Relaxed structures from a DFT study of a vacancy of O next to a vacancy of O in Y2O3 (Ia-3)

They can include metastable forms, forms that only their symmetry keeps from distorting, and reference structures, such as a clean host or a free molecule. Many lattices were held, and may come from another functional. Learned potentials proposed many of the starting structures, and made any amorphous part.

A supercell with the defect (94 O and 64 Y atoms, charge +1, net moment 1 μB), relaxed in HSE06:
158
Lattice="0 -10.6089 -10.6089 -10.6089 10.6089 0 10.6089 0 -10.6089" pbc="T T T"
O 6.795 -6.68 -20.174
O 9.563 -9.109 -19.84
O 1.381 -1.043 -19.731
Y 7.613 -5.304 -18.57
Y -2.302 0.002 -18.573
Y 5.296 -2.652 -18.208
Y -0.003 2.653 -18.215
O 9.232 -6.338 -17.414
O 3.917 -4.26 -17.401
O 1.382 1.048 -17.405
O 6.353 -6.79 -17.302
O 1.037 -3.818 -17.293
O -1.037 -1.487 -17.294
O 6.796 -3.925 -16.963
O -1.483 1.385 -16.959
O 3.803 -1.378 -16.947
Y 7.954 -7.605 -15.914
Y 5.307 -5.308 -15.914
Y 2.663 -3.011 -15.919
Y -2.663 -2.294 -15.92
Y -0.002 0.021 -15.926
Y 2.657 2.319 -15.93
O 3.81 -6.684 -14.871
O 9.119 -3.926 -14.866
O -3.81 1.379 -14.871
O -1.492 -3.925 -14.803
O 1.492 -1.38 -14.803
O 1.373 -4.265 -14.455
O 4.256 -3.817 -14.532
O -4.257 -1.488 -14.532
O 6.343 -1.488 -14.528
O -1.373 -1.04 -14.455
O 1.062 1.5 -14.54
O -1.044 3.808 -14.534
O 3.924 -9.565 -14.429
O 6.685 -6.349 -14.429
O 3.933 1.053 -14.423
Y 0 -2.652 -13.732
Y 5.304 -7.957 -13.615
Y -2.358 -5.367 -13.294
Y 2.996 -5.3 -13.258
Y -2.997 -0.004 -13.259
Y 7.609 0.002 -13.259
Y 2.359 0.062 -13.294
Y -2.304 5.304 -13.261
Y 0.008 -7.952 -12.916
Y 5.301 -2.656 -12.913
Y -5.301 -2.649 -12.912
Y -0.008 2.648 -12.916
O 1.39 -6.352 -12.09
O 6.687 -4.257 -12.102
O -3.867 -4.243 -12.08
O 3.867 -1.062 -12.08
O -6.686 -1.048 -12.102
O -1.39 1.047 -12.09
O 1.383 4.233 -12.099
O 4.263 -6.796 -11.993
O -4.263 1.491 -11.992
O 6.346 1.494 -11.988
O 4.263 3.81 -11.988
O -1.043 6.791 -11.988
O 1.491 -9.225 -11.656
O -1.478 -6.621 -11.652
O 6.778 -1.378 -11.654
O 1.478 1.316 -11.653
O -1.491 3.92 -11.656
O 3.833 -3.937 -11.644
O -3.832 -1.367 -11.644
Y 0.003 -10.605 -10.612
Y 2.671 -7.617 -10.612
Y 0.071 -5.332 -10.563
Y -2.706 -2.933 -10.552
Y 2.706 -2.372 -10.552
Y -7.956 -2.305 -10.61
Y -5.317 0.01 -10.609
Y -0.071 0.028 -10.563
Y 5.303 0.003 -10.607
Y -2.671 2.313 -10.612
Y 7.96 2.315 -10.607
Y 2.65 2.989 -10.607
Y -5.292 5.295 -10.609
Y -0.003 5.3 -10.611
Y 5.306 5.301 -10.607
Y -2.653 7.609 -10.61
O -6.798 1.379 -9.56
O 3.814 1.376 -9.566
O -3.812 3.925 -9.56
O 1.492 6.68 -9.568
O -1.491 9.233 -9.569
O 1.535 -3.95 -9.508
O -1.535 -1.355 -9.508
O 1.053 -6.796 -9.227
O -1.374 -4.246 -9.187
O -4.268 -3.808 -9.22
O -6.349 -1.489 -9.224
O 4.268 -1.497 -9.22
O 1.374 -1.059 -9.187
O -1.053 1.491 -9.227
O 1.046 3.804 -9.23
O -4.259 6.794 -9.225
O -3.931 1.05 -9.116
O 6.687 1.048 -9.128
O -6.678 4.255 -9.116
O 3.921 4.257 -9.128
O -1.38 6.348 -9.122
Y 0 -2.652 -8.316
Y -5.304 2.652 -8.299
Y 5.305 2.652 -8.307
Y 0 7.957 -8.311
Y -7.611 -0.002 -7.959
Y 2.996 0 -7.962
Y -2.998 5.305 -7.959
Y 2.302 5.303 -7.963
Y 2.329 -5.315 -7.925
Y -2.329 0.01 -7.925
Y 0.004 2.651 -7.606
Y -5.295 7.956 -7.6
O -3.933 -1.046 -6.783
O 1.377 1.033 -6.805
O -1.381 4.256 -6.796
O -6.675 6.351 -6.783
O -3.917 9.564 -6.792
O 1.043 -3.809 -6.678
O -1.043 -1.495 -6.679
O -6.348 1.489 -6.682
O 4.257 1.485 -6.693
O -4.261 3.815 -6.682
O 3.813 -1.38 -6.354
O -1.486 1.382 -6.343
O -9.122 3.922 -6.344
O 1.483 3.92 -6.35
O -3.803 6.683 -6.338
Y -0.001 -5.298 -5.3
Y -2.65 -2.309 -5.296
Y -5.298 -0.004 -5.308
Y 0.001 -0.006 -5.3
Y 5.303 0.004 -5.305
Y 2.655 2.301 -5.305
Y -2.656 2.985 -5.32
Y -5.31 5.308 -5.309
Y 0.002 5.283 -5.317
Y -7.958 7.614 -5.297
O 1.49 -1.379 -4.256
O -3.818 1.379 -4.26
O -6.791 3.925 -4.26
O 1.045 1.496 -3.925
O -1.062 3.804 -3.932
O -6.343 6.792 -3.919
O -1.382 -1.044 -3.807
O -3.932 4.251 -3.813
O -9.226 6.348 -3.808
Y 0 -2.652 -2.995
Y -5.305 2.652 -2.998
Y 2.305 0 -2.652
Y -7.609 5.302 -2.65
O -1.383 1.071 -1.49
O -9.566 9.122 -1.378
O -6.777 6.682 -1.045
